Relaxed point defects in SnGe3O8 (Cmmm)

Each is one defect in a periodic cell, named by the atoms that it adds and removes. Nearby atoms may have rearranged, and its site needn't be the most stable one. Unless it was free, the lattice is the bulk crystal's, which may come from another functional.

O in place of one Sn atom (Ge24O65Sn7, charge -2), loosely relaxed in r2SCAN:
96
Lattice="6.4078 -6.3135 5.9197 -6.4078 -6.3135 5.9197 6.4078 -6.3135 -5.9197" pbc="T T T"
O 6.497 -7.653 -4.252
O 4.454 -6.312 -2.973
O 3.203 -10.72 -1.58
O 9.626 -10.728 -1.58
O 3.22 -8.198 -1.576
O 6.416 -7.576 -1.588
O 3.193 -4.426 -1.57
Ge 6.416 -9.444 -1.518
Ge 3.211 -6.315 -1.537
O 4.425 -12.603 0.007
Sn 6.428 -12.586 -0.002
O 8.473 -12.6 -0.001
Sn 3.194 -9.474 -0.002
O 5.246 -9.451 0.017
O 7.583 -9.45 0.021
O 1.175 -9.406 -0.004
Sn 0.002 -6.376 0.016
O 2.04 -6.326 -0.01
O 4.374 -6.31 -0.016
Sn 6.416 -6.327 -0.028
O 1.157 -3.182 -0.017
Ge 3.133 -12.623 1.458
Ge 9.649 -12.633 1.522
O -0.004 -11.351 1.545
Ge 0.004 -9.578 1.496
Ge 6.408 -9.426 1.542
Ge 3.212 -6.31 1.498
Ge 0.012 -3.121 1.536
O 6.434 -13.874 1.55
O 6.443 -11.333 1.594
O 3.213 -10.719 1.579
O 9.61 -10.734 1.572
O 3.225 -8.196 1.57
O -0.007 -7.608 1.598
O 6.405 -7.529 1.623
O 0.006 -5.059 1.568
O 3.204 -4.425 1.551
Ge 0.038 -12.601 2.81
O 7.682 -15.742 2.922
O 4.463 -12.625 2.937
O 8.363 -12.635 2.946
O 1.955 -6.314 2.942
O 4.462 -6.295 2.936
O 1.985 -12.609 2.963
Ge 6.389 -12.649 2.952
Ge -3.173 -9.466 2.97
Ge 3.182 -9.472 2.958
O 5.153 -9.48 2.979
O -1.261 -9.446 2.974
O 1.267 -9.441 2.974
O 7.64 -9.418 3.01
O -1.975 -6.308 2.978
Ge -0.032 -6.319 2.961
Ge -3.201 -3.157 2.958
O -1.261 -3.2 2.977
O 1.281 -3.22 2.989
O 3.21 -14.515 4.345
O 6.411 -13.917 4.332
O 0.011 -11.36 4.334
O 3.212 -10.739 4.349
O -3.197 -8.205 4.337
O 3.226 -8.203 4.338
O 0.018 -5.031 4.343
Ge 6.414 -15.838 4.405
Ge 3.22 -12.63 4.384
O 6.418 -11.413 4.357
Ge 6.382 -9.569 4.432
Ge 0.001 -9.478 4.389
O 0.018 -7.565 4.354
O 6.255 -7.549 4.403
Ge 3.204 -6.304 4.351
Ge -3.256 -6.301 4.465
O 5.911 -7.071 5.623
O 4.359 -6.31 5.828
Sn 3.221 -15.78 5.917
O 5.236 -15.728 5.917
O 2.048 -12.633 5.921
O 4.374 -12.638 5.923
O 5.231 -9.569 5.927
Sn 3.206 -9.473 5.913
Sn -3.217 -9.445 5.914
O -1.17 -9.449 5.907
O 1.176 -9.436 5.907
O -4.356 -6.333 5.91
O 0.013 -11.321 7.437
Ge 0.002 -9.443 7.423
O 3.185 -14.52 7.501
Ge 3.198 -12.629 7.452
O 3.192 -10.741 7.488
O -3.209 -8.212 7.496
O 3.244 -8.204 7.477
O -1.259 -9.427 8.84
O 1.941 -12.627 8.894
Ge 0.022 -12.45 8.922
Ge -3.195 -9.467 8.871
O -0.009 -11.3 10.251

O in place of one Sn atom (Ge24O65Sn7, charge -1, atomic moments summing to 0.9 μB), loosely relaxed in r2SCAN:
96
Lattice="6.4078 -6.3135 5.9197 -6.4078 -6.3135 5.9197 6.4078 -6.3135 -5.9197" pbc="T T T"
O 6.444 -7.658 -4.294
O 4.451 -6.317 -2.957
O 3.206 -10.724 -1.582
O 9.636 -10.748 -1.577
O 3.221 -8.203 -1.573
O 6.414 -7.565 -1.611
O 3.195 -4.428 -1.568
Ge 6.412 -9.44 -1.516
Ge 3.208 -6.319 -1.511
O 4.44 -12.608 0.002
Sn 6.452 -12.588 0.001
O 8.581 -12.613 0.002
Sn 3.191 -9.484 -0.001
O 1.17 -9.403 -0.005
O 5.249 -9.446 0.016
O 7.582 -9.443 0.019
Sn -0.009 -6.392 0.018
O 2.033 -6.327 -0.008
O 4.374 -6.312 -0.011
Sn 6.416 -6.325 -0.029
O 1.153 -3.195 -0.011
Ge 3.147 -12.628 1.45
O 6.456 -13.871 1.549
O -0.044 -11.364 1.528
Ge 0 -9.578 1.497
Ge 6.409 -9.423 1.547
Ge 3.204 -6.314 1.489
Ge -0.001 -3.171 1.528
Ge 9.606 -12.639 1.596
O 6.462 -11.332 1.591
O 9.617 -10.75 1.573
O 3.233 -10.723 1.579
O 3.224 -8.201 1.568
O -0.014 -7.616 1.601
O 6.403 -7.529 1.623
O -0.006 -5.07 1.563
O 3.197 -4.426 1.551
Ge 0.034 -12.573 2.829
O 7.679 -15.742 2.924
O 1.969 -12.614 2.945
O 4.451 -12.631 2.935
O 1.948 -6.314 2.931
O 4.458 -6.291 2.915
Ge 6.369 -12.642 2.954
O 8.347 -12.634 2.981
Ge -3.172 -9.466 2.973
O -1.258 -9.45 2.974
O 1.26 -9.47 2.962
Ge 3.18 -9.476 2.952
O 5.165 -9.458 2.996
O 7.638 -9.408 3.024
O -1.972 -6.311 2.982
Ge -0.036 -6.327 2.957
Ge -3.203 -3.161 2.96
O -1.257 -3.197 2.973
O 1.267 -3.188 2.968
O 3.196 -14.525 4.338
O 6.398 -13.912 4.325
O 0.003 -11.358 4.334
O 3.215 -10.742 4.345
O -3.187 -8.208 4.341
O 3.197 -8.21 4.33
Ge 3.213 -6.322 4.308
O 0.049 -5.034 4.344
Ge 6.414 -15.821 4.398
Ge 3.207 -12.636 4.382
O 6.399 -11.411 4.365
Ge 6.387 -9.565 4.447
Ge 0 -9.475 4.389
O 0.048 -7.565 4.359
O 6.191 -7.498 4.465
Ge -3.252 -6.305 4.466
O 5.93 -6.739 5.652
O 4.494 -6.472 5.794
Sn 3.218 -15.785 5.917
O 5.233 -15.739 5.909
O 2.042 -12.634 5.918
O 4.365 -12.645 5.921
Sn 3.196 -9.478 5.914
O 5.226 -9.52 5.93
Sn -3.212 -9.445 5.916
O -1.165 -9.448 5.907
O 1.172 -9.447 5.906
O -4.35 -6.333 5.911
O 0.011 -11.328 7.439
Ge 0.002 -9.449 7.421
O 3.186 -14.529 7.501
Ge 3.197 -12.635 7.453
O 3.194 -10.742 7.489
O -3.206 -8.213 7.495
O 3.235 -8.201 7.484
O -1.256 -9.433 8.84
O 1.939 -12.639 8.896
Ge 0.019 -12.475 8.909
Ge -3.189 -9.471 8.866
O 0.012 -11.291 10.225

O in place of one Sn atom (Ge24O65Sn7, charge -3, atomic moments summing to 0.9 μB), loosely relaxed in r2SCAN:
96
Lattice="6.4078 -6.3135 5.9197 -6.4078 -6.3135 5.9197 6.4078 -6.3135 -5.9197" pbc="T T T"
O 6.442 -7.645 -4.238
Ge 3.208 -9.461 -2.964
O 4.434 -6.295 -2.961
O 3.197 -10.712 -1.579
O 9.602 -10.709 -1.584
O 3.214 -8.194 -1.567
O 6.406 -7.578 -1.577
O 3.193 -4.42 -1.562
Ge 6.411 -9.444 -1.524
Ge 3.205 -6.31 -1.531
O 4.405 -12.612 0.003
Sn 6.388 -12.603 -0.004
O 10.687 -12.513 0.013
Sn 3.188 -9.471 0.003
O 5.237 -9.462 0.012
O 7.58 -9.461 0.012
O 1.174 -9.405 -0.002
Sn 0.007 -6.369 0.021
O 2.04 -6.322 0.007
O 4.371 -6.306 0.003
Sn 6.414 -6.323 -0.03
O 1.168 -3.207 -0.012
Ge 3.12 -12.617 1.466
Ge 9.639 -12.611 1.488
Ge 0.001 -9.576 1.502
Ge 6.409 -9.44 1.528
Ge 3.217 -6.308 1.539
Ge -0.001 -3.091 1.524
O 6.394 -13.889 1.561
O 0.007 -11.343 1.55
O 6.402 -11.343 1.591
O 3.213 -10.713 1.584
O 9.577 -10.706 1.596
O 3.227 -8.193 1.577
O -0.002 -7.607 1.598
O 6.412 -7.54 1.598
O 0.007 -5.051 1.57
O 3.209 -4.424 1.564
Ge -0.004 -12.602 2.802
O 5.142 -15.751 2.931
O 7.68 -15.734 2.924
O 4.454 -12.627 2.942
O 8.353 -12.634 2.949
Ge 3.198 -15.774 2.959
Ge 6.393 -12.654 2.951
O 1.971 -12.61 2.963
Ge -3.191 -9.458 2.966
Ge 3.192 -9.461 2.967
O 5.154 -9.481 2.971
O 7.66 -9.483 2.967
O -1.267 -9.446 2.974
O 1.271 -9.436 2.978
O -1.965 -6.305 2.978
Ge -0.01 -6.31 2.961
O 1.968 -6.312 2.979
O 4.471 -6.301 2.978
O -1.271 -3.204 2.978
O 1.271 -3.211 2.98
O 6.508 -7.643 4.247
O 6.406 -13.918 4.338
O 0.002 -11.358 4.336
O -3.215 -8.203 4.34
O -0.01 -7.576 4.342
O -0.003 -5.029 4.34
Ge 6.411 -15.853 4.403
O 3.202 -14.509 4.356
Ge 3.212 -12.625 4.382
O 6.417 -11.417 4.355
O 3.211 -10.732 4.353
Ge 6.411 -9.569 4.41
Ge 0 -9.477 4.388
O 3.237 -8.197 4.351
Ge -3.268 -6.294 4.453
Ge 3.229 -6.288 4.452
O 6.16 -7.171 5.468
Sn 3.224 -15.793 5.924
O 5.237 -15.731 5.915
O 2.049 -12.617 5.916
O 4.38 -12.629 5.918
O 5.241 -9.569 5.903
Sn -3.214 -9.451 5.921
Sn 3.215 -9.455 5.919
O -1.174 -9.449 5.911
O 1.174 -9.445 5.91
O -4.354 -6.309 5.912
O 1.961 -6.319 5.924
Ge 3.215 -12.621 7.447
O 0.006 -11.329 7.439
Ge 0 -9.45 7.43
O 3.195 -14.506 7.49
O 3.203 -10.734 7.482
O -3.217 -8.209 7.497
O 3.233 -8.205 7.489
O 1.96 -12.608 8.868
Ge 0.019 -12.478 8.921
O 0.032 -11.308 10.236

O in place of one Sn atom (Ge24O65Sn7, charge +1, atomic moments summing to 0.9 μB), loosely relaxed in r2SCAN:
96
Lattice="6.4078 -6.3135 5.9197 -6.4078 -6.3135 5.9197 6.4078 -6.3135 -5.9197" pbc="T T T"
O 6.42 -7.646 -4.314
O 4.455 -6.301 -2.97
O 9.634 -10.754 -1.573
O 3.208 -10.724 -1.57
O 3.223 -8.197 -1.582
O 6.406 -7.559 -1.627
O 3.194 -4.424 -1.573
Ge 6.412 -9.443 -1.519
Ge 3.211 -6.312 -1.497
O 4.412 -12.609 0.003
Sn 6.451 -12.601 0
O 8.597 -12.621 0.004
Sn 3.204 -9.461 -0.001
O 1.172 -9.401 0.003
O 5.251 -9.443 0.006
O 7.579 -9.441 0.009
Sn -0.007 -6.381 0.014
O 2.033 -6.325 -0.004
O 4.381 -6.31 -0.01
Sn 6.417 -6.324 -0.03
O 1.156 -3.19 -0.017
Ge 3.175 -12.62 1.481
O -0.025 -11.366 1.504
Ge 0.012 -9.517 1.506
Ge 6.407 -9.436 1.536
Ge 3.207 -6.311 1.488
Ge 0 -3.207 1.503
O 6.458 -13.882 1.559
Ge 9.548 -12.632 1.628
O 6.464 -11.344 1.586
O 9.602 -10.753 1.573
O 3.229 -10.723 1.571
O 3.227 -8.197 1.576
O -0.027 -7.608 1.598
O 6.404 -7.546 1.606
O -0.009 -5.078 1.565
O 3.194 -4.423 1.56
Ge 0.032 -12.571 2.868
O 1.956 -12.618 2.943
O 4.444 -12.629 2.941
O 1.94 -6.314 2.922
O 4.465 -6.285 2.924
O 1.257 -3.16 2.946
Ge 6.357 -12.643 2.957
O 8.331 -12.634 3.006
Ge -3.194 -9.466 2.972
O -1.252 -9.478 2.963
O 1.256 -9.472 2.959
Ge 3.189 -9.474 2.954
O 5.169 -9.446 2.993
O 7.633 -9.399 3.02
O -1.97 -6.306 2.979
Ge -0.037 -6.323 2.964
Ge -3.196 -3.162 2.963
O -1.248 -3.178 2.954
O 3.199 -14.525 4.335
O 6.383 -13.91 4.332
O 0.004 -11.355 4.331
O 3.208 -10.741 4.341
O -3.183 -8.199 4.35
O 3.196 -8.207 4.333
Ge 3.188 -6.327 4.294
O 0.054 -5.034 4.346
Ge 6.406 -15.784 4.42
Ge 3.203 -12.632 4.395
O 6.388 -11.413 4.36
Ge 6.385 -9.579 4.437
Ge 0.005 -9.475 4.4
O 0.042 -7.569 4.359
Ge -3.235 -6.298 4.443
O 6.219 -7.471 4.458
O 5.919 -6.64 5.59
O 4.562 -6.488 5.759
Sn 3.206 -15.782 5.917
O 5.232 -15.781 5.918
O 2.037 -12.639 5.919
O 4.366 -12.642 5.924
Sn -3.206 -9.459 5.918
O -1.166 -9.461 5.913
O 1.168 -9.454 5.917
Sn 3.189 -9.48 5.916
O 5.225 -9.501 5.922
O -4.377 -6.353 5.93
Ge 3.201 -12.634 7.447
Ge -0.004 -9.463 7.427
O 3.193 -14.531 7.505
O 0.015 -11.342 7.457
O 3.192 -10.738 7.497
O -3.192 -8.206 7.491
O 3.224 -8.194 7.488
O 1.94 -12.649 8.894
Ge 0.022 -12.533 8.876
Ge -3.187 -9.473 8.868
O -1.248 -9.47 8.868
O 1.255 -9.469 8.878
O 0.107 -11.32 10.25

Ge in place of one O atom (Ge25O63Sn8, charge +2), loosely relaxed in r2SCAN:
96
Lattice="6.4078 -6.3135 5.9197 -6.4078 -6.3135 5.9197 6.4078 -6.3135 -5.9197" pbc="T T T"
O 6.512 -7.699 -4.451
O 7.703 -9.31 -2.975
O 4.387 -6.32 -2.966
O 3.22 -10.755 -1.574
O 9.644 -10.755 -1.576
O 3.229 -8.226 -1.573
O 3.237 -4.454 -1.578
Ge 6.372 -9.538 -1.46
O 6.549 -7.699 -1.487
Ge 3.183 -6.348 -1.494
Sn 6.435 -12.624 0.02
O 7.582 -9.561 0.034
Sn 3.197 -9.507 0.004
O 5.226 -9.515 0.035
Sn 9.608 -9.486 0.002
O 1.176 -9.415 -0.017
O 4.396 -6.403 -0.002
Sn 6.442 -6.353 0.02
Sn 0.064 -6.312 -0.01
O 2.068 -6.324 0.017
O 1.176 -3.249 -0.036
Sn 3.211 -3.194 -0.014
O -0.216 -11.177 1.316
Ge 3.319 -12.668 1.476
Ge 9.574 -12.652 1.488
Ge 6.412 -9.492 1.535
Ge -0.015 -9.349 1.456
Ge 3.244 -6.361 1.525
Ge -0.035 -3.229 1.455
O 6.448 -13.884 1.59
O 6.398 -11.374 1.589
O 3.124 -10.801 1.6
O 9.641 -10.758 1.566
O 3.178 -8.251 1.583
O 6.439 -7.603 1.587
O 0.031 -7.536 1.594
O 0.06 -5.052 1.583
O 3.246 -4.464 1.567
Ge 1.211 -13.537 2.929
O 5.199 -15.777 2.964
O 4.489 -12.654 2.971
Ge 6.47 -12.635 2.963
O 8.368 -12.631 2.961
Ge -0.376 -11.891 2.962
O 1.197 -9.554 2.963
O -1.241 -9.539 2.958
Ge 3.189 -9.504 2.958
O 5.143 -9.5 2.96
O 7.665 -9.507 2.959
Ge 9.588 -9.486 2.957
O 4.478 -6.354 2.963
O -1.929 -6.319 2.969
Ge 0.025 -6.287 2.964
O 1.982 -6.321 2.96
Ge -3.194 -3.169 2.961
O -1.22 -3.176 2.959
O 3.172 -14.516 4.323
O 6.449 -13.883 4.337
O 6.394 -11.375 4.34
O 3.127 -10.81 4.325
O 3.175 -8.254 4.334
O -3.193 -8.223 4.34
O 6.431 -7.605 4.324
O 0.021 -7.533 4.334
O 0.054 -5.05 4.343
Ge 6.437 -15.776 4.399
Ge 6.414 -9.492 4.384
Ge 3.227 -6.354 4.394
Ge -3.198 -6.332 4.394
Ge 3.407 -12.644 4.496
Ge -0.01 -9.348 4.464
O -0.22 -11.175 4.604
O 5.222 -15.602 5.856
O 2.087 -12.64 5.908
Sn 3.196 -9.496 5.92
O 5.223 -9.518 5.881
O 1.181 -9.419 5.938
O 4.376 -6.395 5.913
Sn 6.418 -6.351 5.886
O -4.352 -6.336 5.921
O -2 -6.313 5.9
O 2.046 -6.321 5.899
O 4.447 -12.629 5.986
O -1.175 -9.294 5.977
Ge 0.028 -9.461 7.44
O 3.212 -14.529 7.499
Ge 3.215 -12.64 7.471
O 0.006 -11.363 7.486
O 3.223 -10.753 7.495
O -3.179 -8.255 7.493
O 3.225 -8.22 7.495
Ge 0.017 -12.625 8.876
O 1.961 -12.632 8.884
Ge -3.07 -9.549 8.868
O 1.271 -9.483 8.88
O -0.001 -11.361 10.266

Ge in place of one O atom (Ge25O63Sn8, charge +4), loosely relaxed in r2SCAN:
96
Lattice="6.4078 -6.3135 5.9197 -6.4078 -6.3135 5.9197 6.4078 -6.3135 -5.9197" pbc="T T T"
O 6.513 -7.524 -4.245
O 5.155 -9.436 -2.961
O 7.682 -9.384 -2.96
O 4.296 -6.331 -2.963
Ge 5.997 -6.049 -2.956
O 6.511 -7.508 -1.689
O 3.211 -10.731 -1.572
O 3.177 -8.195 -1.579
O 3.181 -4.432 -1.572
O 9.645 -10.759 -1.539
Ge 6.313 -9.536 -1.479
Ge 3.119 -6.316 -1.481
O 2.086 -12.645 0.022
O 1.152 -9.452 0.02
Sn 3.172 -9.456 -0.009
Sn 9.585 -9.46 0.015
O 5.208 -9.44 0.005
O 7.545 -9.421 -0.037
Sn 0.055 -6.308 0.004
O 2.055 -6.313 0.034
O 4.399 -6.349 -0.037
O 1.138 -3.118 0.028
Sn 3.177 -3.15 -0.022
Ge 3.402 -12.532 1.397
Ge 9.526 -12.628 1.476
Ge 6.396 -9.452 1.527
Ge -0.02 -9.404 1.519
Ge 3.25 -6.355 1.519
O 3.24 -4.449 1.535
Ge -0.099 -3.218 1.471
O 6.386 -13.875 1.574
O 0.019 -11.328 1.564
O 6.379 -11.347 1.556
O 3.139 -10.745 1.589
O 9.584 -10.744 1.566
O 3.212 -8.216 1.572
O 0.005 -7.553 1.58
O 6.421 -7.567 1.571
O 0.039 -5.037 1.586
Ge 1.678 -13.883 2.948
O 5.225 -15.771 2.959
O 7.659 -15.769 2.958
Ge 9.564 -15.779 2.958
O 4.443 -12.61 2.957
Ge 6.45 -12.606 2.957
O 8.322 -12.614 2.958
O -1.269 -9.504 2.956
O 1.235 -9.451 2.959
O 5.137 -9.47 2.957
O 7.645 -9.474 2.957
Ge 9.579 -9.471 2.957
Ge 3.188 -9.446 2.958
O -1.938 -6.301 2.959
Ge 0.026 -6.311 2.957
O 1.993 -6.3 2.957
O 4.485 -6.293 2.959
O 3.124 -14.502 4.259
O 6.386 -13.875 4.344
O 3.139 -10.748 4.326
O -3.213 -8.198 4.339
O 3.212 -8.217 4.344
O 0.003 -7.554 4.334
O 6.422 -7.568 4.346
O 0.04 -5.039 4.33
Ge 6.447 -15.766 4.425
O 0.012 -11.32 4.358
O 6.375 -11.348 4.357
Ge 6.396 -9.452 4.387
Ge -0.022 -9.403 4.398
Ge 3.248 -6.354 4.396
Ge -3.197 -6.31 4.365
Ge 3.408 -12.536 4.522
O 5.218 -15.742 5.905
Sn 0.038 -12.616 5.931
O 2.088 -12.642 5.895
O 1.151 -9.45 5.897
Sn 3.17 -9.458 5.925
O -1.19 -9.423 5.932
O 5.205 -9.44 5.907
Sn -6.373 -6.303 5.905
O -1.971 -6.308 5.852
Sn 0.052 -6.311 5.912
O 2.053 -6.316 5.88
O 4.44 -12.622 5.988
O 4.397 -6.347 5.952
Ge 0.038 -9.453 7.412
O 3.194 -14.511 7.496
Ge 3.211 -12.623 7.473
O 0.017 -11.341 7.484
O 3.212 -10.731 7.489
O 3.178 -8.195 7.495
O -3.283 -8.199 7.577
Ge 0.023 -12.609 8.879
O 1.953 -12.611 8.878
Ge -2.956 -9.685 8.877
O 0.019 -11.341 10.272

Ge in place of one O atom (Ge25O63Sn8, charge +3, atomic moments summing to 0.8 μB), loosely relaxed in r2SCAN:
96
Lattice="6.4078 -6.3135 5.9197 -6.4078 -6.3135 5.9197 6.4078 -6.3135 -5.9197" pbc="T T T"
O 6.446 -7.674 -4.404
O 7.69 -9.272 -2.958
O 4.355 -6.328 -2.959
O 3.18 -10.757 -1.575
O 9.603 -10.751 -1.574
O 3.257 -8.223 -1.579
O 3.207 -4.46 -1.576
Ge 6.359 -9.542 -1.459
O 6.44 -7.674 -1.515
Ge 3.134 -6.36 -1.484
O 1.203 -9.333 -0.051
Sn 6.451 -12.628 0.009
O 10.795 -12.638 0.017
Sn 3.21 -9.497 -0.005
O 5.226 -9.543 0.031
O 7.581 -9.511 0.03
Sn 9.619 -9.491 0.009
O 2.046 -6.357 0.028
Sn 6.426 -6.37 0.029
Sn 0.04 -6.315 -0.01
O 4.385 -6.323 -0.016
O 1.173 -3.199 -0.03
Sn 3.211 -3.176 -0.009
Ge 3.36 -12.633 1.413
O 0.109 -11.218 1.362
Ge 0.079 -9.345 1.429
Ge 9.544 -12.674 1.484
Ge 6.399 -9.494 1.527
Ge 3.24 -6.344 1.527
Ge -0.048 -3.228 1.459
O 6.36 -13.887 1.583
O 6.407 -11.379 1.583
O 3.096 -10.796 1.589
O 9.615 -10.775 1.577
O 3.239 -8.239 1.571
O 6.396 -7.61 1.594
O -0.056 -7.547 1.594
O 0.095 -5.052 1.58
O 3.193 -4.436 1.574
O 7.669 -15.76 2.96
Ge 1.147 -13.578 2.962
O 8.335 -12.667 2.96
O 4.425 -12.616 2.959
Ge 6.431 -12.642 2.96
Ge -0.585 -11.651 2.96
O -1.171 -9.765 2.96
Ge 3.212 -9.483 2.96
O 5.142 -9.531 2.96
O 7.641 -9.49 2.96
Ge 9.51 -9.507 2.96
O 1.251 -9.428 2.96
O 1.98 -6.359 2.96
O -1.929 -6.278 2.959
Ge 0.026 -6.287 2.96
O 4.48 -6.306 2.96
Ge -3.201 -3.177 2.959
O -1.227 -3.22 2.959
O 3.208 -14.519 4.333
O 6.361 -13.888 4.337
O 6.407 -11.379 4.337
O 3.099 -10.795 4.331
O -3.121 -8.243 4.318
O 3.24 -8.239 4.348
O 6.397 -7.61 4.325
O -0.055 -7.547 4.325
O 0.096 -5.052 4.339
Ge 6.43 -15.785 4.392
Ge 6.399 -9.494 4.392
Ge -3.191 -6.334 4.369
Ge 3.242 -6.344 4.393
Ge 3.355 -12.634 4.503
Ge 0.078 -9.345 4.49
O 0.106 -11.218 4.559
O 5.25 -15.731 5.89
O 2.076 -12.707 5.931
Sn 3.21 -9.498 5.925
O 5.226 -9.54 5.89
O -4.329 -6.391 5.908
O 2.049 -6.357 5.892
Sn 6.429 -6.369 5.891
O -1.978 -6.289 5.86
O 4.426 -12.601 5.977
O -1.158 -9.415 5.951
O 1.202 -9.332 5.97
Ge 0.023 -9.471 7.447
O 3.286 -14.557 7.522
Ge 3.216 -12.648 7.468
O 0.045 -11.368 7.486
O 3.178 -10.758 7.494
O -3.207 -8.202 7.508
O 3.256 -8.223 7.498
O 1.963 -12.683 8.879
Ge 0.02 -12.626 8.879
Ge -3.078 -9.534 8.881
O -1.221 -9.501 8.879
O 0.046 -11.368 10.273

Ge in place of one O atom (Ge25O63Sn8, charge +1, atomic moments summing to 0.8 μB), loosely relaxed in r2SCAN:
96
Lattice="6.4078 -6.3135 5.9197 -6.4078 -6.3135 5.9197 6.4078 -6.3135 -5.9197" pbc="T T T"
O 6.551 -7.682 -4.426
O 7.724 -9.314 -2.962
O 4.376 -6.316 -2.96
O 9.648 -10.792 -1.567
O 3.234 -10.746 -1.578
O 3.229 -8.22 -1.576
O 3.231 -4.457 -1.576
Ge 6.4 -9.518 -1.47
O 6.552 -7.683 -1.495
Ge 3.152 -6.345 -1.49
Sn 6.417 -12.62 0.021
O 7.592 -9.555 0.038
Sn 3.211 -9.498 0.001
O 5.24 -9.507 0.025
Sn 9.624 -9.511 0.01
O 1.187 -9.418 -0.017
O 4.377 -6.397 -0.008
Sn 6.424 -6.362 0.03
O 2.036 -6.33 0.019
O 1.185 -3.242 -0.038
Sn 3.217 -3.198 -0.011
O -0.213 -11.178 1.323
Ge 3.27 -12.672 1.471
Ge 9.557 -12.658 1.49
Ge 6.416 -9.491 1.533
Ge -0.005 -9.347 1.459
Ge 3.229 -6.36 1.524
Ge -0.007 -3.204 1.47
O 6.446 -13.89 1.585
O 6.404 -11.371 1.585
O 3.147 -10.77 1.587
O 9.636 -10.77 1.575
O 3.182 -8.24 1.58
O 6.418 -7.608 1.594
O 0.014 -7.529 1.585
O 0.051 -5.043 1.575
O 3.241 -4.479 1.567
Ge 1.309 -13.432 2.96
O 4.479 -12.647 2.96
Ge 6.423 -12.638 2.96
O 8.349 -12.637 2.96
Ge -0.394 -11.892 2.96
O -1.238 -9.534 2.959
O 1.203 -9.54 2.961
Ge 3.201 -9.5 2.96
O 5.15 -9.499 2.959
O 7.669 -9.503 2.96
Ge 9.59 -9.485 2.959
O 4.474 -6.358 2.96
O -1.929 -6.315 2.96
Ge 0.025 -6.279 2.96
O 1.967 -6.329 2.96
Ge -3.181 -3.17 2.96
O -1.209 -3.166 2.96
O 3.272 -14.605 4.346
O 6.447 -13.89 4.335
O 6.403 -11.371 4.335
O 3.15 -10.769 4.333
O -3.183 -8.228 4.339
O 3.182 -8.241 4.339
O 6.418 -7.608 4.325
O 0.013 -7.528 4.335
O 0.051 -5.043 4.344
Ge 6.441 -15.781 4.399
Ge 3.274 -12.671 4.449
Ge 6.416 -9.49 4.387
Ge 3.227 -6.36 4.395
Ge -3.203 -6.329 4.379
Ge -0.004 -9.347 4.461
O -0.215 -11.177 4.597
O 5.243 -15.625 5.869
O 4.395 -12.63 5.94
Sn 6.42 -12.62 5.899
Sn 3.211 -9.497 5.919
O 5.24 -9.504 5.896
O 1.187 -9.419 5.937
O 4.375 -6.396 5.927
Sn 6.423 -6.362 5.889
O -4.362 -6.328 5.852
O -2.015 -6.315 5.899
O 2.034 -6.331 5.9
O 2.047 -12.641 5.986
O -1.165 -9.311 5.97
Ge 0.033 -9.467 7.44
O 3.224 -14.541 7.5
Ge 3.206 -12.642 7.46
O -0.008 -11.365 7.487
O 3.235 -10.746 7.498
O -3.133 -8.292 7.492
O 3.228 -8.219 7.497
Ge 0.012 -12.627 8.879
O 1.957 -12.634 8.879
Ge -3.064 -9.562 8.879
O -1.195 -9.488 8.88
O 1.281 -9.486 8.88
O -0.007 -11.365 10.271

Sn in place of one O atom (Ge24O63Sn9, charge +2), loosely relaxed in r2SCAN:
96
Lattice="6.4078 -6.3135 5.9197 -6.4078 -6.3135 5.9197 6.4078 -6.3135 -5.9197" pbc="T T T"
O 5.165 -9.399 -2.964
O 7.602 -9.389 -2.959
Ge 6 -7.111 -2.959
O 4.378 -6.326 -2.965
O 3.208 -10.737 -1.585
O 9.571 -10.713 -1.588
O 3.237 -8.194 -1.572
O 3.221 -4.42 -1.581
Ge 6.394 -9.605 -1.452
Ge 3.184 -6.299 -1.491
O 6.147 -7.791 -1.287
Sn 6.452 -12.635 0.017
O 10.783 -12.551 -0.013
Sn 3.2 -9.464 -0.014
O 7.585 -9.528 0.014
Sn 9.6 -9.472 0
O 1.17 -9.382 -0.033
Sn 0.062 -6.322 -0.015
O 2.063 -6.322 0.016
O 4.383 -6.231 0.005
O 1.174 -3.218 -0.018
Sn 3.193 -3.156 -0.004
O 5.221 -9.692 0.071
O -0.25 -1.474 1.287
O 0.047 -11.23 1.425
Ge -0.065 -9.396 1.447
Ge -0.017 -3.291 1.449
Ge 3.386 -12.665 1.468
Ge 9.582 -12.617 1.485
Ge 6.44 -9.493 1.517
Ge 3.237 -6.281 1.523
O 6.412 -13.891 1.582
O 6.477 -11.38 1.587
O 3.161 -10.706 1.605
O 9.626 -10.736 1.576
O 3.261 -8.174 1.553
O 0.037 -7.575 1.574
O 6.401 -7.594 1.569
O 0.032 -5.1 1.593
O 3.162 -4.402 1.583
Sn 1.347 -11.713 2.949
Ge 3.357 -9.356 2.95
O 5.147 -15.774 2.958
O 7.666 -15.757 2.958
O 4.557 -12.616 2.965
Ge 6.499 -12.634 2.96
O 8.378 -12.648 2.959
O 1.266 -9.557 2.954
Ge -3.199 -9.467 2.957
O 5.201 -9.505 2.959
O 7.679 -9.461 2.958
O -1.241 -9.447 2.957
Ge 0.017 -6.351 2.961
O -1.938 -6.319 2.962
O 1.978 -6.339 2.959
O 4.474 -6.286 2.96
Ge 6.42 -6.328 2.957
Ge 3.193 -3.157 2.957
O 3.152 -14.491 4.323
O 6.409 -13.891 4.339
O 6.475 -11.38 4.334
O 3.141 -10.74 4.298
O -3.191 -8.202 4.348
O 0.034 -7.576 4.346
O 6.397 -7.595 4.343
O 0.026 -5.101 4.328
Ge 6.414 -15.772 4.383
Ge 6.439 -9.492 4.399
O 3.257 -8.189 4.357
Ge -3.206 -6.315 4.385
Ge 3.228 -6.286 4.394
Ge 3.432 -12.669 4.472
O 0.056 -11.227 4.487
Ge -0.067 -9.396 4.468
O 5.215 -9.691 5.844
O 5.212 -15.719 5.865
Sn 0.022 -12.601 5.948
O 2.083 -12.633 5.899
Sn 3.194 -9.474 5.923
O 1.17 -9.385 5.949
O -4.341 -6.317 5.921
O -1.983 -6.318 5.886
O 2.052 -6.322 5.898
O 4.444 -12.628 5.973
O -1.195 -9.405 5.971
O 3.216 -14.515 7.486
Ge 3.205 -12.631 7.461
O 0.032 -11.348 7.512
O 3.205 -10.741 7.499
Ge 0.005 -9.458 7.453
O -3.255 -8.19 7.512
O 3.233 -8.198 7.481
O 1.954 -12.643 8.878
Ge 3.172 -9.465 8.875
O 0.028 -11.347 10.241
Sn 0.012 -12.602 11.802
